Relaxed structures: P-6m2 ZrTe(10-10) on Fm-3m TaN(100)

5 cells of ZrTe(10-10) on 8 of TaN(100), with [1-21-6] along [001]; the film is strained by +3.7% and +1.3% in the plane and −2.1% along its normal. The learned potential PET-MAD placed the film on the substrate, for up to three pairs of terminations. DFT then relaxed up to 6 Å on each side of the interface, with the rest of the substrate held and the rest of the film rigid, and the same atoms of each slab alone.

The interface (48 N, 48 Ta, 20 Te and 20 Zr atoms), relaxed in r2SCAN+rVV10:
136
Lattice="6.2063 6.2063 0 -6.2063 6.2063 0 0 0 38.4" pbc="T T F"
N -0.277 3.003 7.016
N 2.826 3.003 7.016
N -3.381 6.106 7.016
N -0.277 6.106 7.016
N 2.826 6.106 7.016
N 5.929 6.106 7.016
N -0.277 9.209 7.016
N 2.826 9.209 7.016
Ta 1.272 1.448 7.377
Ta -1.831 4.551 7.377
Ta 1.272 4.551 7.377
Ta 4.376 4.551 7.377
Ta -1.831 7.654 7.377
Ta 1.272 7.654 7.377
Ta 4.376 7.654 7.377
Ta 1.272 10.757 7.377
Ta -0.238 3.025 9.302
Ta 2.865 3.025 9.302
Ta -3.341 6.128 9.302
Ta -0.238 6.128 9.302
Ta 2.865 6.128 9.302
Ta 5.969 6.128 9.302
Ta -0.238 9.231 9.302
Ta 2.865 9.231 9.302
N 1.314 1.476 9.553
N -1.789 4.58 9.553
N 1.314 4.58 9.553
N 4.418 4.579 9.553
N -1.789 7.683 9.553
N 1.314 7.683 9.553
N 4.418 7.683 9.553
N 1.314 10.786 9.553
N -0.301 3.011 11.557
N 2.802 3.011 11.557
N -3.404 6.114 11.557
N -0.301 6.114 11.557
N 2.802 6.114 11.557
N 5.905 6.114 11.557
N -0.301 9.217 11.557
N 2.802 9.217 11.557
Ta 1.259 1.462 11.768
Ta -1.844 4.565 11.768
Ta 1.259 4.565 11.768
Ta 4.362 4.565 11.768
Ta -1.844 7.668 11.768
Ta 1.259 7.668 11.768
Ta 4.362 7.668 11.768
Ta 1.259 10.771 11.768
Ta -0.042 3.122 13.75
Ta 3.062 6.235 13.747
Ta -0.048 9.348 13.747
Ta -0.055 6.009 13.76
Ta -3.152 6.248 13.759
Ta -3.171 9.126 13.761
Ta 3.063 9.126 13.752
Ta -0.068 12.253 13.759
N 1.398 7.679 13.936
N 1.591 10.799 13.944
N 1.404 1.475 13.999
N -1.703 4.574 13.979
N 1.58 4.578 14.019
N 4.504 4.579 13.961
N -1.511 7.691 13.971
N 4.684 7.686 14.019
N -0.118 3.12 15.976
N -0.149 6 16.006
N -3.226 6.244 16.021
N 2.985 6.226 15.982
N 2.974 9.096 16.002
N -3.203 9.157 16.005
N -0.106 9.352 15.984
N -0.079 12.256 16.016
Ta 1.3 7.652 16.15
Ta 1.566 10.775 16.126
Ta -1.786 4.55 16.237
Ta 4.431 4.599 16.193
Ta -1.554 7.688 16.178
Ta 4.65 7.687 16.248
Ta 1.328 1.515 16.267
Ta 1.521 4.564 16.252
Ta 3.021 6.06 18.146
Ta -0.113 9.149 18.128
Ta -3.144 6.031 18.177
Ta 0 6.164 18.184
Ta 6.034 6.193 18.221
Ta -3.198 9.186 18.229
Ta 3.063 9.316 18.179
N 1.375 10.793 18.242
Ta -0.063 3.021 18.253
N 1.55 7.726 18.28
N -1.547 4.599 18.445
N -1.64 7.615 18.368
N -1.61 10.723 18.36
N 1.483 4.558 18.502
N -4.723 7.617 18.477
N 4.503 7.716 18.472
Te -3.713 4.488 21.133
Te -0.073 3.253 21.205
Te 5.01 5.83 21.174
Te 1.069 6.954 21.174
Te -2.594 8.416 21.172
Zr -1.337 5.794 22.349
Zr 3.648 8.241 22.341
Zr -0.039 9.511 22.286
Zr 2.416 4.586 22.354
Zr -4.99 7.02 22.363
Te 1.801 2.697 24.486
Te -1.921 3.915 24.476
Te 3.045 6.411 24.49
Te -0.687 7.667 24.466
Te 0.563 11.359 24.47
Zr -0.673 1.437 25.504
Zr 0.554 5.173 25.504
Zr -3.164 6.409 25.496
Zr 1.804 8.886 25.502
Zr -1.926 10.141 25.509
Te -0.061 3.307 27.673
Te -3.785 4.548 27.673
Te 4.904 5.789 27.673
Te 1.18 7.03 27.673
Te -2.544 8.271 27.673
Zr 2.421 4.548 28.742
Zr -1.303 5.789 28.742
Zr -5.027 7.031 28.742
Zr 3.662 8.272 28.742
Zr -0.062 9.513 28.742
Te 1.789 2.691 30.972
Te -1.935 3.932 30.972
Te 3.03 6.415 30.972
Te -0.694 7.656 30.972
Te 0.547 11.38 30.972
Zr -0.694 1.45 31.395
Zr 0.547 5.174 31.395
Zr -3.177 6.415 31.395
Zr 1.788 8.898 31.395
Zr -1.936 10.139 31.395

The strained slab of P-6m2 ZrTe(10-10) alone (20 Te and 20 Zr atoms), relaxed in r2SCAN+rVV10:
40
Lattice="6.2063 6.2063 0 -6.2063 6.2063 0 0 0 24" pbc="T T F"
Te -0.217 3.094 6.866
Te -3.942 4.334 6.862
Te 4.748 5.576 6.862
Te 1.024 6.817 6.864
Te -2.7 8.058 6.864
Zr 2.265 4.334 8.045
Zr -1.461 5.574 8.044
Zr -5.183 6.815 8.044
Zr 3.506 8.057 8.043
Zr -0.22 9.298 8.044
Te 1.644 2.469 10.21
Te -2.08 3.71 10.21
Te 2.885 6.193 10.21
Te -0.839 7.433 10.21
Te 0.402 11.157 10.208
Zr -0.837 1.226 11.253
Zr 0.404 4.951 11.253
Zr -3.324 6.193 11.253
Zr 1.644 8.675 11.254
Zr -2.08 9.916 11.253
Te -0.214 3.087 13.416
Te -3.938 4.328 13.416
Te 4.751 5.569 13.416
Te 1.027 6.811 13.416
Te -2.697 8.052 13.416
Zr 2.267 4.329 14.485
Zr -1.456 5.57 14.485
Zr -5.18 6.811 14.485
Zr 3.509 8.052 14.485
Zr -0.215 9.293 14.485
Te 1.635 2.471 16.716
Te -2.088 3.712 16.716
Te 2.877 6.195 16.716
Te -0.847 7.436 16.716
Te 0.394 11.16 16.716
Zr -0.848 1.231 17.138
Zr 0.394 4.954 17.138
Zr -3.33 6.196 17.138
Zr 1.635 8.678 17.138
Zr -2.089 9.919 17.138
